Relaxed structures from a DFT study of these cases:
- P in place of one Ni atom 0.2 Å below the Al/Ni-terminated NiAl(110) surface
- P in place of one Ni atom 2.1 Å below the Al/Ni-terminated NiAl(110) surface
- P in place of one Ni atom 4.2 Å below the Al/Ni-terminated NiAl(110) surface

They can include metastable forms, forms that only their symmetry keeps from distorting, and reference structures, such as a clean host or a free molecule. Many lattices were held, and may come from another functional. Learned potentials proposed many of the starting structures, and made any amorphous part.

A slab (36 Al, 35 Ni and 1 P atoms), relaxed in rev-vdW-DF2 with the first 24 atoms held:
72
Lattice="8.6358 0 0 -2.8786 8.1419 0 0 0 23.7" pbc="T T F"
Ni 0 0 5.5
Al 6.237 0.678 5.5
Ni 3.838 1.357 5.5
Al 1.439 2.035 5.5
Ni -0.96 2.714 5.5
Al 5.277 3.392 5.5
Ni 2.879 4.071 5.5
Al 0.48 4.75 5.5
Ni -1.919 5.428 5.5
Al 4.318 6.106 5.5
Ni 1.919 6.785 5.5
Al -0.48 7.463 5.5
Al 4.318 0 7.535
Ni 1.919 0.678 7.535
Al -0.48 1.357 7.535
Ni 5.757 2.035 7.535
Al 3.358 2.714 7.535
Ni 0.959 3.392 7.535
Al -1.439 4.071 7.535
Ni 4.798 4.75 7.535
Al 2.399 5.428 7.535
Ni 0 6.106 7.535
Al -2.399 6.785 7.535
Ni 3.838 7.463 7.535
Al 6.237 0.68 9.557
Ni 3.836 1.352 9.555
Al 1.439 2.033 9.584
Ni -0.96 2.716 9.557
Al 5.277 3.391 9.556
Ni 2.885 4.071 9.568
Al 0.48 4.753 9.585
Ni -1.915 5.427 9.557
Al 4.316 6.107 9.557
Ni 1.913 6.787 9.565
Al -0.481 7.458 9.581
Ni 5.752 8.138 9.571
Al 4.311 0.011 11.595
Ni 1.92 0.645 11.638
Al -0.474 1.363 11.6
Ni 5.759 2.041 11.58
Al 3.348 2.705 11.595
Ni 0.954 3.4 11.634
Al -1.432 4.071 11.585
Ni 4.792 4.744 11.576
Al 2.393 5.422 11.593
Al 6.233 6.787 11.595
Ni 3.834 7.474 11.585
Ni 0.002 6.122 11.681
Al 6.246 0.712 13.611
Ni 3.82 1.339 13.624
Al 1.44 2 13.623
Ni -0.95 2.745 13.623
Al 5.258 3.386 13.596
Ni 2.86 4.062 13.625
Ni 6.682 5.411 13.564
Al 4.31 6.094 13.599
Ni 1.955 6.814 13.574
Ni 5.753 8.125 13.633
Al 0.476 4.785 13.707
Al -0.473 7.412 13.772
Ni 5.768 2.098 15.55
Ni 0.989 3.295 15.539
Ni 4.827 4.724 15.533
Ni 3.783 7.457 15.518
Al 4.395 0.081 15.728
Ni 1.89 0.737 15.667
Al -1.397 4.133 15.706
Al 2.37 5.43 15.697
Al 6.098 6.779 15.731
Al 8.114 1.363 15.777
Al 3.368 2.742 15.788
P -0.29 6.857 16.545

A slab (36 Al, 35 Ni and 1 P atoms), relaxed in rev-vdW-DF2 with the first 24 atoms held:
72
Lattice="8.6358 0 0 -2.8786 8.1419 0 0 0 23.7" pbc="T T F"
Ni 0 0 5.5
Al 6.237 0.678 5.5
Ni 3.838 1.357 5.5
Al 1.439 2.035 5.5
Ni -0.96 2.714 5.5
Al 5.277 3.392 5.5
Ni 2.879 4.071 5.5
Al 0.48 4.75 5.5
Ni -1.919 5.428 5.5
Al 4.318 6.106 5.5
Ni 1.919 6.785 5.5
Al -0.48 7.463 5.5
Al 4.318 0 7.535
Ni 1.919 0.678 7.535
Al -0.48 1.357 7.535
Ni 5.757 2.035 7.535
Al 3.358 2.714 7.535
Ni 0.959 3.392 7.535
Al -1.439 4.071 7.535
Ni 4.798 4.75 7.535
Al 2.399 5.428 7.535
Ni 0 6.106 7.535
Al -2.399 6.785 7.535
Ni 3.838 7.463 7.535
Al 6.234 0.671 9.576
Ni 3.84 1.356 9.558
Al 1.441 2.028 9.551
Ni -0.955 2.708 9.564
Al 5.281 3.389 9.551
Ni 2.877 4.077 9.594
Al 0.48 4.76 9.558
Ni -1.921 5.435 9.562
Al 4.315 6.118 9.558
Ni 1.922 6.784 9.572
Al -0.471 7.462 9.573
Ni -2.877 8.139 9.566
Ni 0.897 3.361 11.531
Ni 4.869 4.781 11.528
Al 4.312 0.035 11.62
Ni 1.927 0.703 11.593
Al 8.128 1.328 11.595
Ni 5.731 2.053 11.597
Al 3.352 2.746 11.608
Al -1.422 4.081 11.587
Al 2.411 5.39 11.645
Ni 0.054 6.106 11.63
Al -2.376 6.798 11.597
Ni 3.816 7.422 11.637
Al 6.229 0.699 13.649
Al 1.369 1.933 13.615
Ni -0.897 2.717 13.617
Al 5.408 3.385 13.61
Al 0.501 4.753 13.642
Ni 6.694 5.439 13.616
Al 4.286 6.066 13.645
Ni 1.895 6.852 13.614
Al -0.482 7.481 13.644
Ni 5.729 8.088 13.641
Ni 3.807 1.476 13.7
P 2.973 3.802 14.124
Ni 1.906 0.647 15.613
Ni 5.784 2.046 15.604
Ni 1.111 3.354 15.563
Ni 4.704 4.617 15.575
Ni -0.011 6.105 15.553
Ni 3.831 7.451 15.553
Al -0.472 1.349 15.775
Al -1.4 4.061 15.757
Al 6.209 6.726 15.77
Al 1.444 8.137 15.758
Al 2.348 5.543 15.97
Al 3.42 2.52 16.271

A slab (36 Al, 35 Ni and 1 P atoms), relaxed in rev-vdW-DF2 with the first 24 atoms held:
72
Lattice="8.6358 0 0 -2.8786 8.1419 0 0 0 23.7" pbc="T T F"
Ni 0 0 5.5
Al 6.237 0.678 5.5
Ni 3.838 1.357 5.5
Al 1.439 2.035 5.5
Ni -0.96 2.714 5.5
Al 5.277 3.392 5.5
Ni 2.879 4.071 5.5
Al 0.48 4.75 5.5
Ni -1.919 5.428 5.5
Al 4.318 6.106 5.5
Ni 1.919 6.785 5.5
Al -0.48 7.463 5.5
Al 4.318 0 7.535
Ni 1.919 0.678 7.535
Al -0.48 1.357 7.535
Ni 5.757 2.035 7.535
Al 3.358 2.714 7.535
Ni 0.959 3.392 7.535
Al -1.439 4.071 7.535
Ni 4.798 4.75 7.535
Al 2.399 5.428 7.535
Ni 0 6.106 7.535
Al -2.399 6.785 7.535
Ni 3.838 7.463 7.535
Ni 2.838 4.053 9.53
Ni -1.879 5.446 9.531
Al 6.237 0.678 9.591
Ni 3.85 1.38 9.577
Al 1.419 2.022 9.567
Ni 7.651 2.722 9.583
Al 5.282 3.389 9.554
Al 0.48 4.749 9.566
Al 4.314 6.11 9.554
Ni 1.945 6.777 9.583
Al -0.46 7.477 9.567
Ni 5.745 8.119 9.576
Al 4.32 0 11.617
Ni 1.92 0.679 11.618
Al 8.155 1.358 11.617
Al 3.344 2.66 11.607
Ni 1.02 3.386 11.618
Al -1.365 4.044 11.61
Al 2.326 5.455 11.61
Ni -0.06 6.113 11.618
Al -2.383 6.841 11.607
Ni 5.767 2.028 11.653
Ni 3.83 7.471 11.654
P 4.798 4.751 11.766
Ni 8.631 0.002 13.642
Ni 3.844 1.356 13.641
Ni -0.954 2.713 13.639
Ni 2.913 4.085 13.615
Ni 6.682 5.415 13.614
Ni 1.914 6.786 13.639
Al 6.237 0.679 13.704
Al 1.446 2.042 13.674
Al 0.48 4.75 13.672
Al -0.486 7.458 13.674
Al 5.307 3.315 13.804
Al 4.289 6.185 13.805
Ni 1.919 0.679 15.591
Ni 0.948 3.397 15.603
Ni 4.798 4.75 15.625
Ni 0.012 6.103 15.603
Ni 5.777 1.981 15.699
Ni 3.819 7.519 15.699
Al -0.457 1.364 15.824
Al 3.35 2.717 15.812
Al -1.439 4.077 15.814
Al 2.399 5.423 15.815
Al -2.389 6.783 15.812
Al 1.417 8.136 15.824
